Relaxed structures: Hf5Ru6Sn

Films of Hf5Ru6Sn with (001) faces were cut to different thicknesses. Each has the bulk's composition, and bare surfaces. Indices refer to the conventional cell of the ordered crystal (Immm). On the cubic axes of the simpler crystal in which Sn and Hf aren't told apart, (001) is of the type {110}. The in-plane lattice was held at the bulk's, and all atoms relaxed.

The (001) surface of Hf5Ru6Sn (Immm), 6.8 Å film, relaxed in r2SCAN:
12
Lattice="6.4525 0 0 0 4.555 0 0 0 17.573" pbc="T T F"
Hf 3.226 0 6.48
Hf 0 0 6.604
Ru 1.641 2.277 6.633
Ru 4.811 2.277 6.633
Ru 1.653 0 8.787
Ru 4.8 0 8.787
Sn 0 2.277 8.787
Hf 3.226 2.277 8.787
Ru 1.641 2.277 10.94
Ru 4.811 2.277 10.94
Hf 0 0 10.969
Hf 3.226 0 11.093

The (001) surface of Hf5Ru6Sn (Immm), 6.8 Å film, relaxed in PBEsol:
12
Lattice="6.4105 0 0 0 4.5281 0 0 0 17.573" pbc="T T F"
Hf 3.205 0 6.488
Hf 0 0 6.611
Ru 1.631 2.264 6.644
Ru 4.779 2.264 6.644
Ru 1.644 0 8.787
Ru 4.766 0 8.787
Sn 0 2.264 8.787
Hf 3.205 2.264 8.787
Ru 1.631 2.264 10.929
Ru 4.779 2.264 10.929
Hf 0 0 10.962
Hf 3.205 0 11.085

The (001) surface of Hf5Ru6Sn (Immm), 13.6 Å film, relaxed in r2SCAN:
24
Lattice="6.4525 0 0 0 4.555 0 0 0 24.3745" pbc="T T F"
Hf 3.226 0 6.437
Hf 0 0 6.589
Ru 1.647 2.277 6.638
Ru 4.805 2.277 6.638
Hf 3.226 2.277 8.742
Ru 1.648 0 8.778
Ru 4.804 0 8.778
Sn 0 2.277 8.792
Hf 0 0 10.996
Hf 3.226 0 11.063
Ru 1.624 2.277 11.078
Ru 4.829 2.277 11.078
Ru 1.603 0 13.296
Ru 4.85 0 13.296
Hf 0 2.277 13.312
Hf 3.226 2.277 13.379
Hf 0 0 15.633
Sn 3.226 0 15.583
Ru 1.578 2.277 15.596
Ru 4.875 2.277 15.596
Ru 1.579 0 17.736
Ru 4.873 0 17.736
Hf 3.226 2.277 17.786
Hf 0 2.277 17.937

The (001) surface of Hf5Ru6Sn (Immm), 13.6 Å film, relaxed in PBEsol:
24
Lattice="6.4105 0 0 0 4.5281 0 0 0 24.3745" pbc="T T F"
Hf 3.205 0 6.466
Hf 0 0 6.611
Ru 1.638 2.264 6.675
Ru 4.772 2.264 6.675
Ru 1.638 0 8.795
Ru 4.772 0 8.795
Sn 0 2.264 8.814
Hf 3.205 2.264 8.764
Hf 0 0 11.001
Hf 3.205 0 11.068
Ru 1.613 2.264 11.088
Ru 4.797 2.264 11.088
Ru 1.592 0 13.287
Ru 4.819 0 13.287
Hf 0 2.264 13.307
Hf 3.205 2.264 13.374
Hf 0 0 15.61
Sn 3.205 0 15.561
Ru 1.567 2.264 15.58
Ru 4.843 2.264 15.58
Ru 1.567 0 17.7
Ru 4.843 0 17.7
Hf 3.205 2.264 17.764
Hf 0 2.264 17.908

The (001) surface of Hf5Ru6Sn (Immm), 20.4 Å film, relaxed in r2SCAN:
36
Lattice="6.4525 0 0 0 4.555 0 0 0 31.176" pbc="T T F"
Hf 3.226 0 6.412
Hf 0 0 6.563
Ru 1.647 2.277 6.622
Ru 4.805 2.277 6.622
Hf 3.226 2.277 8.719
Ru 1.648 0 8.763
Ru 4.805 0 8.763
Sn 0 2.277 8.77
Hf 0 0 10.972
Hf 3.226 0 11.036
Ru 1.625 2.277 11.064
Ru 4.827 2.277 11.064
Ru 1.599 0 13.29
Ru 4.854 0 13.29
Hf 0 2.277 13.284
Hf 3.226 2.277 13.357
Hf 0 0 15.588
Sn 3.226 0 15.588
Ru 1.576 2.277 15.588
Ru 4.876 2.277 15.588
Hf 3.226 2.277 17.819
Ru 1.599 0 17.886
Ru 4.854 0 17.886
Hf 0 2.277 17.892
Hf 3.226 0 20.14
Ru 1.625 2.277 20.112
Ru 4.827 2.277 20.112
Hf 0 0 20.204
Ru 1.648 0 22.413
Ru 4.805 0 22.413
Sn 0 2.277 22.406
Hf 3.226 2.277 22.458
Hf 0 0 24.613
Ru 1.647 2.277 24.554
Ru 4.805 2.277 24.554
Hf 3.226 0 24.764

The (001) surface of Hf5Ru6Sn (Immm), 20.4 Å film, relaxed in PBEsol:
36
Lattice="6.4105 0 0 0 4.5281 0 0 0 31.176" pbc="T T F"
Hf 3.205 0 6.462
Hf 0 0 6.607
Ru 1.638 2.264 6.676
Ru 4.772 2.264 6.676
Ru 1.638 0 8.799
Ru 4.773 0 8.799
Sn 0 2.264 8.812
Hf 3.205 2.264 8.761
Hf 0 0 10.997
Hf 3.205 0 11.062
Ru 1.615 2.264 11.092
Ru 4.795 2.264 11.092
Ru 1.588 0 13.303
Ru 4.822 0 13.303
Hf 0 2.264 13.297
Hf 3.205 2.264 13.37
Hf 0 0 15.588
Sn 3.205 0 15.588
Ru 1.566 2.264 15.588
Ru 4.844 2.264 15.588
Hf 3.205 2.264 17.807
Ru 1.588 0 17.873
Ru 4.822 0 17.873
Hf 0 2.264 17.879
Hf 3.205 0 20.114
Ru 1.615 2.264 20.084
Ru 4.795 2.264 20.084
Hf 0 0 20.179
Ru 1.638 0 22.377
Ru 4.773 0 22.377
Sn 0 2.264 22.364
Hf 3.205 2.264 22.415
Ru 1.638 2.264 24.5
Ru 4.772 2.264 24.5
Hf 0 0 24.569
Hf 3.205 0 24.714
